Relaxed surfaces of KNaAl2S2Te2 (C2/c)

Miller indices refer to the conventional cell with roughly a = 11.4 Å, b = 11.0 Å, c = 15.0 Å, beta = 99.8°. A slab's termination, or an adsorbate's site, needn't be the most stable one. Unless it was free, the lattice is the bulk crystal's, which may come from another functional.

A (111) slab (16 Al, 8 K, 8 Na, 16 S and 16 Te atoms), relaxed in r2SCAN+rVV10 with the first 26 atoms held:
64
Lattice="7.885 0 0 2.0566 17.9171 0 0 0 28.5796" pbc="T T F"
Te 1.951 0.748 12.146
Te 5.93 0.554 12.155
S 5.92 15.069 12.179
Te 4.012 11.579 12.335
S 2.18 15.118 12.253
Na 4.948 8.364 12.579
K 8.129 12.486 12.864
S 1.961 5.549 13.024
S 5.982 5.667 12.993
Te 8.038 9.087 13.078
K 4.011 3.054 13.576
Al 7.955 6.562 13.676
Na 4.016 16.223 14.233
Na 7.911 2.151 14.346
Al 3.971 11.811 14.904
K 7.915 15.32 15.004
Te 3.888 9.287 15.502
S 5.945 12.707 15.586
S 2.081 12.824 15.556
K 3.798 5.888 15.716
Na 6.978 10.01 16
Te 7.915 6.794 16.244
S 1.861 3.256 16.327
S 6.006 3.304 16.4
Te 2.091 17.626 16.433
Te 5.997 17.819 16.425
Na 7.863 6.791 8.104
K 5.835 1.668 8.824
Te 4.024 13.623 8.838
Al 3.999 16.118 8.845
S 5.985 17.024 9.045
S 2.065 17.095 9.002
K 3.768 10.091 9.172
Te 8.065 11.187 9.301
Na 7.142 14.146 9.514
Te 7.919 4.208 9.71
S 1.869 7.704 9.849
Te 3.964 4.311 9.88
S 6.01 7.791 9.913
Al 7.933 8.944 10.494
Al 5.996 5.651 10.726
Al 1.946 5.642 10.773
Al 2.107 17.138 11.266
Al 5.939 17.156 11.322
Al 4.008 13.992 11.487
Al 7.918 4.381 17.093
Al 1.934 1.235 17.314
Al 5.988 1.218 17.258
Al 2.095 12.732 17.807
Al 5.93 12.722 17.853
Al 3.994 9.429 18.085
S 5.917 10.582 18.667
S 2.173 10.669 18.73
Te 7.962 14.062 18.7
Te 4.007 14.165 18.869
Na 4.784 4.227 19.065
Te 3.861 7.186 19.279
K 8.158 8.282 19.408
S 5.942 1.35 19.535
S 1.977 1.278 19.578
Al 7.927 2.256 19.734
Te 7.903 4.75 19.742
K 6.092 16.705 19.756
Na 4.063 11.582 20.475

A (223) slab (32 Al, 16 K, 16 Na, 32 S and 32 Te atoms), relaxed in r2SCAN+rVV10 with the first 64 atoms held:
128
Lattice="7.885 0 0 -3.754 40.7321 0 0 0 30.8318" pbc="T T F"
Te 2.109 20.299 13.115
Te -1.87 20.492 13.138
Al 4.01 12.171 13.437
K -2.013 26.513 13.403
S 1.961 3.564 13.58
S 5.982 3.685 13.569
Na 4.948 6.413 13.595
S 3.936 23.817 13.582
Al -1.839 32.49 13.557
Na -1.795 36.952 13.606
K 4.011 1.012 13.723
Al 2.112 15.298 13.68
Al 5.935 15.312 13.734
S 0.196 23.853 13.662
Te -1.922 29.902 13.74
Te 4.012 9.626 13.873
Te 2.105 27.322 14.071
Te 0.153 7.046 14.204
Al 0.181 21.636 14.21
K 2.105 35.936 14.221
Na 0.026 -0.004 14.337
S 5.92 13.095 14.281
Al 4.004 21.651 14.263
Na 1.168 30.535 14.348
Al 0.07 4.458 14.387
S 2.18 13.131 14.361
S 0.134 33.264 14.375
S 4.155 33.385 14.364
K 0.244 10.435 14.54
Al 2.106 24.777 14.507
Te 0.101 16.457 14.806
Te 4.007 16.649 14.828
Te 4.165 37.982 16.004
Te 0.187 38.174 16.026
K 3.798 3.464 16.291
Al -1.819 29.854 16.325
Al 3.971 9.441 16.445
S 1.861 0.768 16.47
Na 4.016 13.903 16.494
S 4.017 21.246 16.468
S 0.154 21.367 16.457
Na -0.88 24.096 16.484
S 6.006 0.804 16.551
Te 3.888 6.853 16.628
K 6.068 18.695 16.611
Al 0.106 32.995 16.622
Al 4.169 32.98 16.568
Te -1.817 27.309 16.761
Te 0.03 4.273 16.959
K 0.03 12.887 17.109
Te 2.21 24.729 17.092
Al 2.238 39.318 17.098
Na 6.978 7.486 17.237
Na 2.083 17.679 17.226
S 0.092 30.778 17.17
S 4.237 30.814 17.25
Al -1.824 39.333 17.152
S 5.945 10.214 17.263
S 2.081 10.335 17.252
Al 2.127 22.141 17.275
Al 0.032 1.728 17.395
K 2.3 28.118 17.429
Te 2.158 34.139 17.694
Te -1.821 34.332 17.717
Te -1.502 35.223 7.825
Al -1.848 37.644 8.293
S 4.012 38.456 8.603
S 0.002 38.77 8.71
Na 1.646 36.445 8.849
K 5.895 0.38 8.937
Na -0.015 5.608 8.922
Te 0.044 2.795 10.082
Te 3.969 2.832 10.289
K 3.78 8.672 10.516
Al -1.745 35.133 10.502
S 1.878 6.205 10.798
Te 0.17 9.717 10.799
Te 4.014 12.201 10.758
S 6.011 6.275 10.871
Te -1.731 32.634 10.921
Al 4.121 38.241 10.87
Al 0.021 38.393 10.963
Al 3.998 14.665 11.135
Al 5.998 4.035 11.33
Al 1.955 4.023 11.377
S 2.069 15.614 11.444
S 4.236 36.059 11.379
S 0.083 36.183 11.413
Na -0.759 12.598 11.506
S 5.987 15.523 11.472
Al 0.05 7.32 11.633
K -0.001 18.102 11.669
Na 2.047 23.086 11.776
K 2.393 33.092 11.758
Te -1.935 39.721 11.957
Te 2.133 39.385 12.056
Te 6.039 15.246 18.776
Te 2.223 14.91 18.875
K 5.78 21.539 19.074
Na -1.759 31.545 19.056
Al 3.991 6.579 19.199
K 0.289 36.529 19.163
Na 4.801 1.301 19.326
S 0.205 18.447 19.419
S -1.781 39.017 19.387
S 2.185 39.107 19.36
Al 2.086 9.876 19.455
Al 5.928 9.864 19.502
S 3.937 18.572 19.453
Al 4.174 39.966 19.697
Al 0.266 16.238 19.869
Te 2.018 21.997 19.911
Te 3.872 4.181 20.032
S 5.916 7.624 19.961
S 2.163 7.694 20.034
Al 4.052 16.39 19.961
Te 0.028 1.698 20.074
K 0.262 5.227 20.316
Al 2.032 19.498 20.33
Te 0.073 11.067 20.543
Te 3.998 11.103 20.75
Na 4.057 8.291 21.91
K 6.032 13.519 21.895
Na -1.358 18.186 21.983
S 0.286 15.861 22.122
S 4.161 16.175 22.228
Al 2.136 16.987 22.539
Te 1.79 19.408 23.006
